Relaxed structures: GaAs/In0.3125Al0.125Ga0.5625As0.0625P0.9375 on GaAs(001)

Each layer is strained to the substrate's lattice, and an alloy is one quasirandom cell.

Bulk In0.3125Al0.125Ga0.5625As0.0625P0.9375, strained in its (001) plane (2 Al, 1 As, 9 Ga, 5 In and 15 P atoms), relaxed in r2SCAN+rVV10:
32
Lattice="7.9917 0 0 0 7.9917 0 0 0 11.0631" pbc="T T T"
Ga 4.015 4.016 0.623
In 7.968 4.049 0.65
Ga 7.972 7.928 0.635
Ga 4.011 7.971 0.619
P 1.999 7.979 1.908
P 2.112 3.997 1.973
P 5.986 7.888 1.997
P 5.875 4.095 2.064
In 2.037 1.986 3.459
In 5.961 1.989 3.457
In 2.032 5.998 3.471
Ga 5.944 5.995 3.463
P 7.886 5.899 4.838
P 0.003 2.099 4.932
P 4.087 6.009 4.948
P 4 1.985 5.04
Ga 4.015 4.022 6.295
Al 7.974 4.02 6.289
Ga 4.016 7.967 6.296
In 7.979 7.972 6.297
P 2.006 4.023 7.62
P 5.987 4.006 7.646
P 2.115 7.976 7.681
P 5.883 7.987 7.704
Al 2.08 2.005 8.954
Ga 5.919 2.003 8.964
Ga 2.038 5.997 8.986
Ga 5.956 5.996 8.989
P 7.991 6.082 10.233
As 7.985 1.905 10.258
P 3.998 5.981 10.347
P 4.011 2.012 10.372

A superlattice of the two layers (2 Al, 25 As, 37 Ga, 9 In and 23 P atoms), relaxed in r2SCAN:
96
Lattice="7.9917 0 0 0 7.9917 0 0 0 33.5488" pbc="T T T"
Ga 4.018 4.011 0.75
Ga 7.967 4.017 0.726
Ga 7.968 7.974 0.745
Ga 4.02 7.976 0.79
As 1.991 4.018 2.126
As 1.988 7.969 2.145
As 5.999 3.998 2.173
As 6.005 7.988 2.195
Ga 1.993 2.001 3.53
Ga 6 2.002 3.577
Ga 1.994 5.989 3.566
Ga 5.999 5.989 3.584
As 0.011 2 4.969
As 3.985 1.999 4.959
As 0.005 5.991 4.984
As 3.992 5.992 4.975
Ga 0.004 0.002 6.382
Ga 3.992 0.002 6.376
Ga 0.005 3.992 6.382
Ga 3.992 3.992 6.376
As 1.999 0 7.791
As 5.993 0.001 7.785
As 1.998 3.995 7.786
As 5.994 3.994 7.78
Ga 1.996 2.001 9.192
Ga 5.996 2.001 9.191
Ga 1.996 5.989 9.194
Ga 5.995 5.989 9.193
As 0.001 2.002 10.601
As 3.995 2.007 10.589
As 0.002 5.988 10.607
As 3.993 5.982 10.596
Ga 0.003 0.003 12.004
Ga 3.992 0.003 11.974
Ga 0.003 3.991 12.023
Ga 3.992 3.99 12.018
As 2.016 0.012 13.396
As 5.975 0.003 13.377
As 1.999 3.984 13.443
As 5.992 3.991 13.426
Ga 5.977 1.973 14.812
Ga 2.015 6.016 14.806
Ga 5.976 6.016 14.797
Ga 2.014 1.976 14.856
As 7.967 1.9 16.205
As 4 6.005 16.232
As 7.987 6.083 16.158
As 4.021 1.988 16.278
Ga 4.018 4.019 17.653
In 7.963 4.013 17.688
Ga 4.01 7.97 17.691
Ga 7.966 7.963 17.689
P 2.113 3.995 19.002
P 1.992 7.988 18.958
P 5.872 4.095 19.102
P 5.987 7.894 19.055
In 2.042 1.993 20.504
In 5.956 1.995 20.505
In 2.024 5.994 20.504
Ga 5.948 5.993 20.504
P 7.887 5.897 21.878
P 0.004 2.103 21.969
P 4.083 6.009 21.977
P 3.999 1.987 22.084
Ga 4.015 4.026 23.328
Al 7.975 4.02 23.323
Ga 4.016 7.964 23.331
In 7.981 7.974 23.33
P 2.006 4.024 24.646
P 5.987 4.009 24.67
P 2.117 7.977 24.713
P 5.883 7.986 24.733
Al 2.083 2.009 25.975
Ga 5.916 2.007 25.982
Ga 2.039 5.994 26.01
Ga 5.955 5.993 26.013
P 0 6.077 27.246
As 7.986 1.91 27.267
P 4.011 2.022 27.392
P 3.998 5.972 27.368
Ga 4.016 4.016 28.724
In 7.972 4.048 28.726
Ga 7.974 7.928 28.694
Ga 4.011 7.971 28.676
P 5.987 7.886 30.042
P 2.001 7.977 29.955
P 2.101 3.999 30.07
P 5.894 4.097 30.156
In 2.016 1.961 31.523
In 5.977 1.967 31.513
In 2.023 6.021 31.542
Ga 5.961 6.019 31.529
P 7.89 6.004 32.934
P 7.988 1.991 33.027
P 4.094 6.018 32.992
P 4.001 1.975 33.066
